Relaxed structures from a DFT study of an N vacancy near the interface of Al2O3 on Al0.25Ga0.75N(0001)

They can include metastable forms and reference structures, such as a clean host or a free molecule. Learned potentials proposed many of the starting structures, and made any amorphous part.

A periodic cell (Al71Ga56H4N74O79, charge -2, net moment 1 μB), relaxed in r2SCAN:
284
Lattice="11.4785 0 0 -0.4415 11.47 0 -0.3357 -0.4538 23.5157" pbc="T T T"
N 3.492 0.886 0.004
N 5.58 3.176 0.024
N 0.798 10.091 0.045
N 8.723 2.397 0.138
N 2.527 3.998 0.112
N 10.951 4.797 0.094
N 7.846 5.494 0.055
N 0.356 1.681 0.178
N 4.715 6.29 0.179
N 6.924 8.592 0.171
N 3.95 9.331 0.238
N 6.538 0.162 0.298
N 1.739 7.08 0.258
N 10.043 7.842 0.311
N 9.11 10.919 0.312
Al 5.176 1.455 0.717
Ga 2.182 2.177 0.716
Ga 10.478 3.007 0.736
Ga 7.35 3.717 0.682
Ga 2.565 10.621 0.748
Ga 4.324 4.465 0.753
Ga 1.22 5.253 0.796
Ga 9.575 5.998 0.803
Ga 6.539 6.761 0.771
Al 3.491 7.57 0.829
Ga 0.358 8.349 0.839
Al 5.668 9.833 0.848
Ga 10.954 11.337 0.792
Al 8.284 0.717 0.871
Ga 8.669 9.087 0.891
N 8.246 0.671 2.744
N 5.178 1.379 2.652
N 2.159 2.157 2.682
N 10.521 2.961 2.684
N 7.401 3.714 2.671
N 4.322 4.477 2.706
N 1.244 5.294 2.743
N 6.528 6.783 2.722
N 3.404 7.543 2.713
N 5.67 9.878 2.727
N 2.557 10.654 2.701
N 10.953 11.359 2.727
N 9.616 6.001 2.751
N 0.401 8.291 2.774
N 8.732 9.075 2.802
Al 6.509 0.168 3.333
Al 3.45 0.918 3.326
Ga 0.37 1.685 3.344
Ga 8.74 2.465 3.347
Ga 5.642 3.178 3.317
Ga 2.556 3.964 3.338
Ga 3.878 9.347 3.336
Ga 10.957 4.734 3.377
Ga 7.837 5.486 3.358
Ga 4.757 6.266 3.352
Al 1.69 7.032 3.371
Ga 10.078 7.792 3.382
Ga 6.958 8.563 3.401
Ga 0.814 10.101 3.385
Ga 9.171 10.877 3.386
N 6.538 0.148 5.221
N 3.417 0.871 5.225
N 0.322 1.7 5.287
N 8.796 2.459 5.294
N 5.654 3.183 5.263
N 2.56 3.958 5.277
N 10.943 4.686 5.328
N 7.824 5.513 5.305
N 4.808 6.283 5.301
N 1.679 7.015 5.263
N 10.053 7.812 5.326
N 7.007 8.528 5.341
N 3.859 9.357 5.272
N 0.839 10.103 5.317
N 9.191 10.809 5.326
Ga 8.304 0.655 5.912
Ga 5.184 1.392 5.912
Ga 2.115 2.166 5.944
Al 10.52 2.936 5.941
Ga 7.416 3.699 5.93
Ga 4.335 4.469 5.906
Ga 9.618 6 5.928
Al 6.543 6.773 5.912
Ga 3.446 7.557 5.921
Ga 0.368 8.31 5.948
Al 8.75 9.058 5.928
Ga 5.649 9.838 5.914
Al 2.571 10.606 5.912
Ga -0.067 -0.104 5.956
Ga 1.243 5.231 5.956
N 8.336 0.676 7.845
N 5.187 1.377 7.834
N 10.514 2.886 7.838
N 4.293 4.438 7.839
N 6.553 6.758 7.79
N 8.776 9.06 7.815
N 5.615 9.821 7.844
N 2.596 10.536 7.775
N -0.021 -0.079 7.899
N 2.063 2.211 7.879
N 7.439 3.652 7.875
N 1.275 5.202 7.922
N 9.631 5.982 7.865
N 3.461 7.579 7.862
N 0.372 8.296 7.892
Ga 4.776 6.246 8.426
Ga 6.985 8.568 8.446
Ga 6.554 0.145 8.501
Al 0.357 1.668 8.537
Al 8.773 2.414 8.453
Ga 5.623 3.134 8.495
Al 2.587 3.92 8.495
Ga 10.932 4.691 8.507
Ga 7.85 5.472 8.48
Ga 1.706 7.028 8.519
Ga 10.086 7.766 8.514
Al 3.88 9.345 8.48
Ga 9.234 10.851 8.486
Ga 3.395 0.86 8.64
Ga 0.871 10.087 8.552
N 8.803 2.439 10.329
N 4.782 6.206 10.334
N 6.676 0.075 10.401
N 5.573 3.096 10.43
N 2.656 3.932 10.399
N 7.824 5.454 10.427
N 6.982 8.596 10.374
N 3.901 9.367 10.371
N 9.31 10.817 10.418
N 0.261 1.676 10.464
N 10.9 4.681 10.474
N 1.717 7.006 10.486
N 10.112 7.732 10.461
N 0.971 10.078 10.516
Ga 7.377 3.606 10.896
Ga 1.267 5.166 10.902
Ga 8.384 0.624 11.031
Al 10.47 2.921 11.033
Al 4.399 4.462 10.993
Ga 6.513 6.782 10.974
Ga 3.525 7.552 11.006
Ga 8.78 9.07 10.979
Al 5.655 9.859 10.967
Ga 2.139 2.063 11.061
Ga 0.407 8.284 11.139
Ga 0.017 -0.181 11.153
Ga 5.043 1.163 11.204
Ga 9.556 5.976 11.165
Al 2.723 10.769 11.153
H 8.524 0.703 12.566
O 4.84 4.793 12.716
O 1.142 5.065 12.741
O 6.601 7.253 12.747
O 5.408 9.755 12.713
O 7.385 3.342 12.76
O 3.839 7.332 12.82
O 9.057 8.963 12.82
O 10.411 3.019 12.87
O 4.673 2.183 13.047
O 1.808 2.528 13.049
O 9.025 6.111 13.008
O -0.248 10.767 12.985
O 2.567 10.755 13.005
O 0.228 7.939 13.062
Al 8.149 7.643 13.546
Al 5.751 3.456 13.572
Al 8.808 2.856 13.726
Al 0.502 3.622 13.676
Al 5.275 8.165 13.684
Al 4.243 10.68 13.709
Al 0.817 6.438 13.797
Al 3.944 5.851 13.914
Al 10.572 9.261 13.903
Al 3.244 2.377 14.059
Al 1.589 -0.232 14.183
O 8.632 1.32 14.648
O -0.377 5.408 14.639
O 2.333 6.239 14.726
O 5.501 0.356 14.793
Al 9.313 5.711 14.794
O 6.95 8.525 14.758
O 4.237 9.275 14.823
O 3.943 3.946 14.861
O 0.372 0.847 15.04
O 5.074 6.721 14.96
O 9.566 7.601 15.007
O 3 0.902 15.08
O 6.551 2.974 15.129
O 8.995 3.953 15.057
O 9.447 10.207 15.103
O 0.743 9.744 15.153
Al 10.117 0.461 15.262
Al 6.972 1.109 15.407
O 0.815 3.402 15.43
O 7.515 5.856 15.537
Al 7.975 9.537 15.822
Al 6.482 7.227 16.012
Al 7.464 4.156 16.188
Al 4.441 0.792 16.296
Al -0.142 4.762 16.355
O 7.242 11.011 16.389
Al 0.527 1.944 16.529
Al 2.286 6.398 16.479
Al 4.004 9.048 16.508
Al 4.326 4.005 16.593
O 10.283 1.274 16.799
O 9.716 5.703 16.847
O 2.472 8.146 16.769
Al 0.972 9.193 16.783
Al 9.627 7.493 16.899
O 6.102 1.334 17.015
O 0.697 6.13 17.008
O 7.968 8.193 17.003
O 3.832 2.378 17.1
O 5.28 7.973 17.219
O 5.914 4.508 17.267
O 10.798 8.796 17.304
O 3.904 10.683 17.26
O 3.25 5.216 17.371
O -0.256 3.414 17.561
O 8.451 3.709 17.676
Al 7.132 0.295 17.898
O 1.496 1.36 17.983
Al 9.579 2.394 17.95
O 1.56 9.857 18.385
O 8.447 1.112 18.646
Al 9.062 5.259 18.561
Al 3.266 2.276 18.771
O 9.716 7.146 18.883
Al 5.046 7.604 18.935
Al 10.256 9.213 18.977
Al 1.498 -0.04 19.104
Al 5.879 4.575 19.084
O 5.871 10.711 19.061
O 2.09 3.613 19.209
O 8.663 10.035 19.212
Al 4.049 10.595 19.169
O -0.652 10.938 19.18
Al 0.259 3.362 19.326
Al 2.906 5.251 19.261
O 3.728 8.754 19.271
O 3.389 0.568 19.447
O 4.641 5.95 19.371
O 1.686 6.594 19.404
Al 9.815 0.395 19.548
O 10.522 2.069 19.488
O 4.779 3.209 19.537
O 10.627 4.85 19.512
Al 1.935 8.398 19.523
O 7.526 5.141 19.59
Al -0.182 6.589 19.674
Al 7.081 9.616 19.702
O 6.483 8.018 19.794
O 0.113 8.454 19.951
O 1.567 -0.311 21.016
O 6.705 1.995 21.209
O 0.535 3.516 21.212
O 3.024 5.044 21.183
O 3.97 10.556 21.173
O 9.274 0.528 21.281
O 2.04 8.622 21.343
O 3.399 2.213 21.435
Al 5.217 2.852 21.415
O 5.79 4.679 21.415
Al 3.175 0.393 21.543
O 8.924 3.768 21.467
Al 7.586 5.051 21.518
O 10.822 6.301 21.45
O 7.207 9.689 21.479
O 8.012 6.851 21.598
O 4.815 7.578 21.595
O 10.002 9.203 21.606
Al 0.462 9.536 21.615
Al 2.226 3.555 21.748
Al 10.586 4.473 21.689
Al 6.616 7.999 21.742
Al 8.324 2.04 21.759
Al 4.463 5.825 21.82
Al 3.667 8.945 21.888
Al 9.626 7.463 22.002
Al 8.725 10.396 22.011
H 0.019 1.206 22.672
H 6.231 -0.309 22.788
H 1.365 6.644 22.754

A periodic cell (Al71Ga56H4N74O79, charge -1), relaxed in r2SCAN:
284
Lattice="11.4785 0 0 -0.4415 11.47 0 -0.3357 -0.4538 23.5157" pbc="T T T"
N 3.487 0.892 0.012
N 5.574 3.182 0.033
N 8.716 2.402 0.145
N 2.523 4.006 0.117
N 10.945 4.803 0.1
N 7.841 5.5 0.063
N 0.796 10.1 0.053
N 0.35 1.688 0.188
N 4.709 6.298 0.191
N 6.918 8.6 0.183
N 6.531 0.169 0.312
N 1.734 7.091 0.268
N 10.04 7.85 0.315
N 3.946 9.339 0.251
N 9.107 10.927 0.321
Al 5.17 1.463 0.725
Ga 2.176 2.185 0.719
Ga 10.469 3.015 0.738
Ga 7.343 3.725 0.686
Ga 4.32 4.472 0.758
Ga 1.214 5.264 0.795
Ga 9.569 6.007 0.804
Ga 6.535 6.768 0.777
Al 3.486 7.581 0.839
Ga 0.352 8.361 0.846
Ga 2.561 10.63 0.757
Ga 10.95 11.344 0.799
Al 8.277 0.724 0.878
Ga 8.665 9.095 0.895
Al 5.662 9.842 0.862
N 5.165 1.394 2.666
N 2.146 2.174 2.691
N 10.505 2.976 2.689
N 7.388 3.728 2.681
N 4.315 4.494 2.715
N 1.231 5.314 2.745
N 6.519 6.799 2.731
N 3.395 7.564 2.727
N 5.656 9.895 2.747
N 2.547 10.672 2.716
N 10.944 11.37 2.739
N 8.232 0.683 2.756
N 9.605 6.018 2.757
N 0.39 8.313 2.786
N 8.721 9.09 2.81
Al 6.494 0.186 3.347
Al 3.438 0.935 3.333
Ga 0.352 1.7 3.337
Ga 8.726 2.479 3.35
Ga 5.63 3.191 3.323
Ga 2.544 3.988 3.327
Ga 10.944 4.751 3.373
Ga 7.827 5.501 3.358
Ga 4.748 6.285 3.352
Al 1.678 7.052 3.372
Ga 10.068 7.809 3.384
Ga 6.948 8.579 3.406
Ga 3.863 9.369 3.355
Ga 0.807 10.119 3.399
Ga 9.159 10.891 3.389
N 6.512 0.177 5.245
N 3.395 0.901 5.244
N 0.292 1.72 5.283
N 8.774 2.476 5.302
N 5.636 3.198 5.279
N 2.544 3.996 5.268
N 10.925 4.707 5.329
N 7.809 5.534 5.31
N 4.795 6.311 5.306
N 1.663 7.045 5.268
N 10.041 7.835 5.334
N 3.836 9.391 5.305
N 0.835 10.13 5.344
N 9.172 10.831 5.336
N 6.992 8.554 5.352
Ga 8.284 0.676 5.92
Ga 5.157 1.417 5.934
Ga 2.08 2.21 5.899
Al 10.495 2.959 5.935
Ga 7.401 3.721 5.93
Ga 4.322 4.498 5.893
Ga 1.22 5.263 5.942
Ga 9.603 6.022 5.926
Al 6.531 6.797 5.912
Ga 3.43 7.58 5.922
Al 8.737 9.079 5.932
Ga 5.636 9.861 5.925
Al 2.557 10.647 5.947
Ga -0.087 -0.084 5.955
Ga 0.353 8.334 5.952
N 1.997 2.292 7.831
N 10.48 2.911 7.839
N 4.28 4.473 7.828
N 6.543 6.784 7.793
N 8.765 9.082 7.822
N -0.04 -0.058 7.906
N 8.3 0.693 7.864
N 5.125 1.403 7.889
N 7.418 3.672 7.88
N 1.246 5.248 7.911
N 9.616 6.006 7.867
N 3.442 7.615 7.869
N 0.364 8.332 7.904
N 5.602 9.848 7.862
N 2.591 10.63 7.856
Al 2.565 3.991 8.449
Ga 4.768 6.277 8.416
Ga 6.978 8.59 8.448
Ga 6.521 0.168 8.523
Al 0.312 1.694 8.507
Al 8.745 2.433 8.457
Ga 5.607 3.175 8.499
Ga 10.912 4.716 8.502
Ga 7.838 5.492 8.479
Ga 1.689 7.058 8.523
Ga 10.075 7.787 8.516
Al 3.875 9.37 8.488
Ga 9.213 10.87 8.492
Ga 3.295 1.001 8.589
Ga 0.848 10.114 8.571
N 8.798 2.441 10.334
N 4.794 6.21 10.326
N 6.632 0.096 10.44
N 5.569 3.104 10.428
N 2.657 3.986 10.358
N 7.823 5.463 10.426
N 6.987 8.613 10.379
N 3.918 9.334 10.38
N 9.301 10.833 10.427
N 0.286 1.673 10.454
N 10.892 4.684 10.474
N 1.712 7.01 10.496
N 10.113 7.742 10.463
N 0.988 10.085 10.541
Ga 2.171 2.125 10.816
Ga 7.375 3.619 10.909
Ga 1.248 5.177 10.906
Ga 8.369 0.637 11.048
Al 10.47 2.918 11.024
Al 4.408 4.476 10.978
Ga 6.521 6.794 10.971
Ga 3.529 7.52 11.002
Ga 8.784 9.078 10.99
Al 5.665 9.85 10.989
Ga 0.007 -0.188 11.173
Ga 5.039 1.165 11.216
Ga 9.55 5.984 11.173
Ga 0.397 8.276 11.163
Al 2.752 10.59 11.229
H 8.488 0.692 12.582
O 4.816 4.767 12.71
O 1.156 4.971 12.747
O 6.601 7.265 12.741
O 5.383 9.777 12.731
O 7.392 3.355 12.766
O 3.852 7.348 12.815
O 9.06 8.955 12.822
O 1.914 2.384 12.899
O 10.441 2.959 12.858
O 4.752 2.107 12.986
O 9.023 6.109 13.008
O -0.238 10.727 12.987
O 2.578 10.709 13.028
O 0.244 7.89 13.063
Al 5.748 3.44 13.596
Al 0.587 3.455 13.597
Al 8.15 7.638 13.554
Al 8.818 2.849 13.732
Al 5.293 8.169 13.7
Al 0.831 6.373 13.791
Al 4.238 10.656 13.789
Al 3.964 5.872 13.884
Al 10.568 9.212 13.935
Al 3.309 2.275 14.004
Al 1.141 11.193 14.198
O 8.651 1.306 14.641
O -0.381 5.454 14.662
O 2.364 6.181 14.707
O 5.518 0.351 14.815
O 4.027 3.803 14.832
Al 9.324 5.714 14.8
O 6.947 8.521 14.76
O 4.248 9.247 14.859
O 0.389 0.84 15.011
O 5.091 6.701 14.95
O 9.559 7.622 15.002
O 3.032 0.837 15.056
O 6.599 2.947 15.124
O 9.024 3.95 15.054
O 9.453 10.199 15.105
O 0.734 9.706 15.156
Al 10.131 0.449 15.255
Al 6.999 1.097 15.423
O 0.847 3.368 15.358
O 7.526 5.846 15.526
Al 7.983 9.527 15.828
Al 6.493 7.213 16.021
Al 7.489 4.144 16.186
Al 4.463 0.773 16.327
Al -0.127 4.753 16.322
O 7.254 11.004 16.395
Al 0.547 1.936 16.517
Al 2.311 6.366 16.465
Al 4.009 9.026 16.548
Al 4.348 3.952 16.581
O 10.306 1.265 16.784
O 9.722 5.704 16.844
O 2.479 8.117 16.759
Al 0.976 9.156 16.791
Al 9.625 7.486 16.913
O 6.12 1.327 17.029
O 0.727 6.097 17.002
O 7.964 8.178 17.003
O 3.836 2.34 17.108
O 5.288 7.945 17.227
O 5.931 4.478 17.252
O 3.273 5.173 17.342
O 10.798 8.784 17.308
O 3.919 10.668 17.277
O -0.218 3.404 17.526
O 8.475 3.7 17.67
Al 7.149 0.286 17.912
Al 9.601 2.383 17.937
O 1.511 1.334 17.961
O 1.565 9.834 18.38
O 8.469 1.108 18.641
Al 9.071 5.251 18.558
Al 3.278 2.263 18.784
O 9.718 7.139 18.885
Al 5.056 7.592 18.948
Al 10.263 9.207 18.985
Al 1.508 -0.055 19.095
Al 5.886 4.564 19.07
O 5.883 10.708 19.073
O 2.1 3.6 19.203
O 8.67 10.03 19.213
Al 4.064 10.587 19.192
O -0.642 10.93 19.182
Al 0.272 3.366 19.313
Al 2.917 5.237 19.253
O 3.736 8.746 19.268
O 4.647 5.935 19.354
O 1.695 6.583 19.399
O 3.394 0.556 19.454
O 10.547 2.066 19.47
O 4.786 3.202 19.534
O 10.639 4.844 19.491
Al 1.941 8.386 19.532
Al 9.831 0.395 19.553
O 7.529 5.133 19.583
Al -0.177 6.58 19.675
Al 7.092 9.611 19.714
O 6.49 8.015 19.805
O 0.118 8.443 19.956
O 1.573 -0.319 21.016
O 6.702 1.991 21.215
O 0.538 3.52 21.208
O 3.032 5.038 21.18
O 3.974 10.551 21.182
O 9.282 0.533 21.284
O 3.399 2.211 21.434
Al 5.217 2.854 21.417
O 5.79 4.679 21.422
O 10.815 6.292 21.447
O 2.044 8.614 21.351
Al 3.175 0.391 21.546
O 8.925 3.767 21.467
Al 7.586 5.052 21.516
O 7.215 9.688 21.489
O 8.011 6.851 21.605
O 4.814 7.574 21.599
O 10.007 9.205 21.611
Al 0.465 9.534 21.62
Al 10.586 4.468 21.694
Al 8.321 2.04 21.764
Al 2.227 3.555 21.752
Al 4.462 5.822 21.832
Al 6.616 8.001 21.753
Al 3.667 8.942 21.901
Al 9.626 7.463 22.002
Al 8.731 10.401 22.017
H 0.012 1.211 22.682
H 6.223 -0.304 22.801
H 1.363 6.661 22.763

A periodic cell (Al71Ga56H4N74O79, net moment 1 μB), relaxed in r2SCAN:
284
Lattice="11.4785 0 0 -0.4415 11.47 0 -0.3357 -0.4538 23.5157" pbc="T T T"
N 3.487 0.887 0.017
N 5.574 3.179 0.039
N 2.525 4.001 0.122
N 10.945 4.797 0.111
N 7.84 5.496 0.067
N 0.797 10.093 0.062
N 0.352 1.683 0.196
N 8.718 2.399 0.15
N 4.707 6.292 0.203
N 6.917 8.595 0.187
N 6.531 0.164 0.317
N 1.732 7.084 0.278
N 10.038 7.845 0.326
N 3.944 9.331 0.256
N 9.109 10.923 0.33
Al 5.17 1.459 0.727
Ga 2.177 2.18 0.722
Ga 10.47 3.008 0.745
Ga 7.344 3.72 0.687
Ga 4.319 4.465 0.765
Ga 1.215 5.256 0.802
Ga 9.567 6.001 0.808
Ga 6.535 6.764 0.78
Al 3.483 7.575 0.846
Ga 2.561 10.625 0.76
Ga 10.952 11.339 0.805
Al 8.278 0.72 0.881
Ga 0.351 8.355 0.851
Ga 8.663 9.092 0.899
Al 5.661 9.837 0.863
N 5.165 1.391 2.673
N 2.147 2.169 2.699
N 10.508 2.97 2.7
N 7.39 3.725 2.687
N 4.312 4.489 2.726
N 6.518 6.797 2.736
N 3.394 7.56 2.735
N 2.547 10.669 2.723
N 10.945 11.369 2.749
N 8.233 0.682 2.761
N 1.233 5.306 2.755
N 9.606 6.013 2.763
N 0.39 8.308 2.794
N 8.72 9.089 2.816
N 5.655 9.892 2.751
Al 6.496 0.184 3.344
Al 3.438 0.932 3.335
Ga 0.357 1.698 3.346
Ga 5.632 3.19 3.322
Ga 2.543 3.979 3.337
Ga 8.728 2.476 3.351
Ga 10.944 4.746 3.376
Ga 7.827 5.499 3.358
Ga 4.748 6.282 3.352
Al 1.678 7.046 3.375
Ga 10.065 7.805 3.382
Ga 6.948 8.577 3.405
Ga 3.863 9.365 3.352
Ga 0.806 10.115 3.399
Ga 9.159 10.889 3.389
N 6.514 0.178 5.248
N 3.399 0.897 5.255
N 0.304 1.72 5.304
N 8.779 2.475 5.309
N 5.639 3.203 5.285
N 2.542 3.982 5.289
N 10.925 4.704 5.337
N 7.808 5.537 5.313
N 4.794 6.311 5.311
N 1.663 7.037 5.274
N 10.037 7.834 5.335
N 3.836 9.389 5.309
N 0.831 10.126 5.349
N 9.171 10.833 5.342
N 6.989 8.555 5.356
Ga 8.286 0.677 5.919
Ga 5.165 1.422 5.916
Ga 2.089 2.197 5.922
Al 10.499 2.957 5.941
Ga 7.408 3.726 5.921
Ga 4.32 4.501 5.891
Ga 1.219 5.256 5.945
Ga 9.603 6.021 5.921
Al 6.53 6.799 5.91
Ga 3.429 7.577 5.917
Ga 0.348 8.327 5.941
Al 8.735 9.08 5.928
Ga 5.636 9.862 5.916
Al 2.553 10.639 5.934
Ga 11.388 -0.085 5.955
N 4.275 4.483 7.832
N 6.539 6.794 7.796
N 8.761 9.088 7.824
N -0.049 -0.056 7.913
N 8.296 0.7 7.872
N 5.141 1.423 7.883
N 2.034 2.251 7.895
N 10.492 2.905 7.851
N 7.429 3.684 7.876
N 1.25 5.232 7.921
N 9.617 6.006 7.865
N 3.439 7.619 7.871
N 0.356 8.32 7.894
N 5.597 9.861 7.861
N 2.58 10.623 7.856
Ga 4.766 6.286 8.413
Ga 6.973 8.601 8.442
Ga 6.522 0.176 8.505
Ga 3.351 0.959 8.541
Al 0.316 1.687 8.53
Al 8.748 2.441 8.461
Ga 5.621 3.212 8.466
Al 2.571 3.981 8.467
Ga 10.908 4.716 8.503
Ga 7.84 5.506 8.473
Ga 1.684 7.052 8.509
Ga 10.065 7.786 8.508
Al 3.874 9.372 8.471
Ga 0.818 10.099 8.546
Ga 9.203 10.874 8.494
N 8.785 2.457 10.342
N 4.783 6.24 10.331
N 6.568 0.15 10.444
N 5.581 3.182 10.4
N 2.655 3.976 10.375
N 7.814 5.496 10.423
N 6.963 8.656 10.375
N 3.894 9.381 10.367
N 9.261 10.853 10.436
N 0.277 1.673 10.476
N 10.883 4.69 10.476
N 1.706 7.019 10.485
N 10.086 7.747 10.457
N 0.917 10.061 10.515
Ga 7.387 3.665 10.92
Ga 1.239 5.188 10.894
Ga 2.105 2.178 10.969
Al 10.456 2.93 11.043
Al 4.391 4.516 10.988
Ga 6.515 6.831 10.967
Ga 3.516 7.554 10.975
Ga 8.767 9.09 10.997
Al 5.642 9.887 10.988
Ga 8.339 0.663 11.059
Ga 5.093 1.357 11.078
Ga -0.031 -0.187 11.185
Ga 9.543 5.993 11.174
Ga 0.362 8.252 11.154
Al 2.634 10.54 11.157
H 8.412 0.689 12.593
O 4.759 4.766 12.738
O 1.17 4.986 12.725
O 6.606 7.317 12.732
O 5.368 9.873 12.727
O 7.341 3.349 12.76
O 3.876 7.454 12.782
O 9.075 8.955 12.823
O 4.717 2.049 12.886
O 1.871 2.407 12.943
O 10.412 2.974 12.868
O 2.605 10.793 12.923
O 9.013 6.103 13.007
O -0.229 10.722 12.987
O 0.246 7.878 13.054
Al 5.691 3.397 13.627
Al 0.53 3.538 13.648
Al 8.165 7.64 13.558
Al 8.773 2.845 13.743
Al 5.327 8.262 13.698
Al 3.987 6.002 13.816
Al 0.838 6.369 13.788
Al 4.209 10.723 13.811
Al 10.579 9.197 13.948
Al 3.297 2.204 13.991
Al 1.137 11.182 14.2
O 8.671 1.286 14.633
O -0.366 5.359 14.604
O 2.402 6.174 14.662
O 5.535 0.397 14.818
O 4.111 3.606 14.84
Al 9.335 5.698 14.798
O 6.966 8.551 14.755
O 5.102 6.76 14.924
O 4.248 9.298 14.855
O 3.065 0.736 15.013
O 0.413 0.818 15.044
O 9.601 7.601 14.987
O 6.654 2.922 15.104
O 9.021 3.945 15.053
O 0.753 9.672 15.13
O 9.471 10.194 15.114
Al 10.148 0.448 15.265
Al 7.029 1.095 15.443
O 0.873 3.354 15.387
O 7.526 5.85 15.522
Al 7.999 9.542 15.844
Al 6.511 7.229 16.015
Al 7.493 4.14 16.183
Al -0.11 4.744 16.326
Al 4.491 0.764 16.35
Al 2.35 6.362 16.43
O 7.263 11.011 16.412
Al 0.551 1.931 16.546
Al 4.029 9.035 16.547
Al 4.347 3.889 16.585
O 2.511 8.111 16.733
O 10.306 1.278 16.788
O 9.745 5.692 16.819
Al 0.991 9.129 16.778
O 0.736 6.145 16.89
Al 9.65 7.475 16.906
O 6.137 1.337 17.043
O 7.987 8.169 16.983
O 3.817 2.29 17.128
O 5.927 4.442 17.235
O 5.308 7.952 17.221
O 3.266 5.134 17.304
O 10.808 8.785 17.299
O 3.94 10.665 17.29
O -0.206 3.411 17.541
O 8.483 3.705 17.668
Al 7.154 0.291 17.935
O 1.509 1.323 17.982
Al 9.603 2.386 17.952
O 1.568 9.815 18.369
Al 9.076 5.251 18.555
O 8.477 1.111 18.656
Al 3.272 2.245 18.809
O 9.723 7.124 18.864
Al 5.062 7.586 18.943
Al 10.27 9.209 18.975
Al 1.515 -0.075 19.1
Al 5.887 4.553 19.057
O 5.891 10.706 19.088
O 2.102 3.595 19.208
Al 2.919 5.228 19.245
O 8.674 10.023 19.207
Al 4.074 10.574 19.21
O -0.638 10.925 19.183
Al 0.275 3.366 19.329
O 4.644 5.925 19.316
O 3.738 8.734 19.265
O 1.682 6.568 19.364
O 3.395 0.535 19.468
O 10.553 2.066 19.479
O 4.787 3.194 19.531
O 10.64 4.845 19.492
Al 1.941 8.372 19.529
Al 9.84 0.394 19.562
O 7.526 5.128 19.576
Al -0.185 6.577 19.691
Al 7.1 9.605 19.722
O 6.491 8.01 19.806
O 0.114 8.434 19.954
O 1.575 -0.338 21.02
O 6.704 1.989 21.219
O 0.539 3.525 21.216
O 3.033 5.04 21.176
O 3.976 10.534 21.191
O 9.286 0.527 21.291
O 2.042 8.592 21.349
O 3.397 2.206 21.43
Al 5.218 2.851 21.417
O 5.786 4.677 21.422
Al 3.176 0.38 21.55
O 8.925 3.765 21.47
Al 7.583 5.047 21.512
O 10.811 6.288 21.456
O 7.223 9.678 21.495
O 8.011 6.844 21.606
O 4.815 7.561 21.6
O 10.011 9.197 21.62
Al 0.465 9.521 21.626
Al 10.584 4.464 21.708
Al 8.323 2.036 21.768
Al 2.23 3.556 21.754
Al 4.46 5.814 21.848
Al 6.616 7.993 21.755
Al 3.664 8.926 21.905
Al 9.622 7.459 22.014
Al 8.737 10.395 22.026
H 0.012 1.206 22.69
H 6.224 -0.308 22.807
H 1.362 6.653 22.773
